Relaxed surfaces of W (Im-3m)

Miller indices refer to the conventional cell with roughly a = 3.2 Å. A slab's termination, or an adsorbate's site, needn't be the most stable one. Unless it was free, the lattice is the bulk crystal's, which may come from another functional.

A (110) slab with C added as an adsorbate (CW24), relaxed in RPBE with the first 12 atoms held:
25
Lattice="3.6913 5.2203 0 -6.4598 2.6102 0 0 0 21.5214" pbc="T T F"
W 0 0 6.193
W -3.691 2.61 6.193
W -0.923 2.61 6.193
W 1.846 2.61 6.193
W -1.846 5.22 6.193
W 0.923 5.22 6.193
W -1.846 1.305 8.375
W 0.923 1.305 8.375
W -2.768 3.915 8.375
W 0 3.915 8.375
W 2.768 3.915 8.375
W -0.923 6.525 8.375
W 0 0 10.626
W 1.845 2.611 10.564
W -3.69 2.604 10.67
W -0.922 2.604 10.66
W -1.847 5.227 10.66
W 0.921 5.227 10.67
W 0.965 1.373 12.83
W -2.747 3.877 12.82
W 2.723 3.85 12.83
W -0.026 3.957 12.82
W -1.804 1.254 12.923
W -0.966 6.578 12.922
C -6.458 2.609 13.931

A (110) slab with O added as an adsorbate (OW24), relaxed in RPBE with the first 12 atoms held:
25
Lattice="3.6913 5.2203 0 -6.4598 2.6102 0 0 0 21.5214" pbc="T T F"
W 0 0 6.193
W -3.691 2.61 6.193
W -0.923 2.61 6.193
W 1.846 2.61 6.193
W -1.846 5.22 6.193
W 0.923 5.22 6.193
W -1.846 1.305 8.375
W 0.923 1.305 8.375
W -2.768 3.915 8.375
W 0 3.915 8.375
W 2.768 3.915 8.375
W -0.923 6.525 8.375
W -3.692 2.605 10.646
W -0.905 2.597 10.647
W -1.843 5.223 10.642
W -2.756 7.819 10.63
W -4.61 5.215 10.664
W 0.936 5.21 10.651
W -1.83 1.278 12.803
W -2.667 3.85 12.804
W -0.926 6.522 12.817
W -5.529 3.893 12.887
W -0.01 3.938 12.857
W -3.658 6.511 12.893
O 1.347 2.942 14.07

A (110) slab with O added as an adsorbate (OW24), relaxed in RPBE with the first 12 atoms held:
25
Lattice="3.6913 5.2203 0 -6.4598 2.6102 0 0 0 21.5214" pbc="T T F"
W 0 0 6.193
W -3.691 2.61 6.193
W -0.923 2.61 6.193
W 1.846 2.61 6.193
W -1.846 5.22 6.193
W 0.923 5.22 6.193
W -1.846 1.305 8.375
W 0.923 1.305 8.375
W -2.768 3.915 8.375
W 0 3.915 8.375
W 2.768 3.915 8.375
W -0.923 6.525 8.375
W 1.846 2.61 10.608
W 0 0 10.655
W -3.697 2.613 10.655
W -0.918 2.603 10.654
W -1.851 5.228 10.654
W 0.929 5.217 10.655
W -1.896 1.338 12.849
W -2.781 3.927 12.812
W 0.013 3.903 12.812
W -0.873 6.493 12.849
W -5.516 3.941 12.883
W 2.747 3.889 12.883
O 0 0 14.076
